Relaxed crystal structures

Tl3PaS4 (I-43m), relaxed in r2SCAN+rVV10:
{"group": "I-43m", "cell": {"a": 7.666}, "sites": [["Tl", "6b", 0, 0.5, 0.5], ["Pa", "2a", 0, 0, 0], ["S", "8c", 0.1908, 0.1908, 0.1908]]}
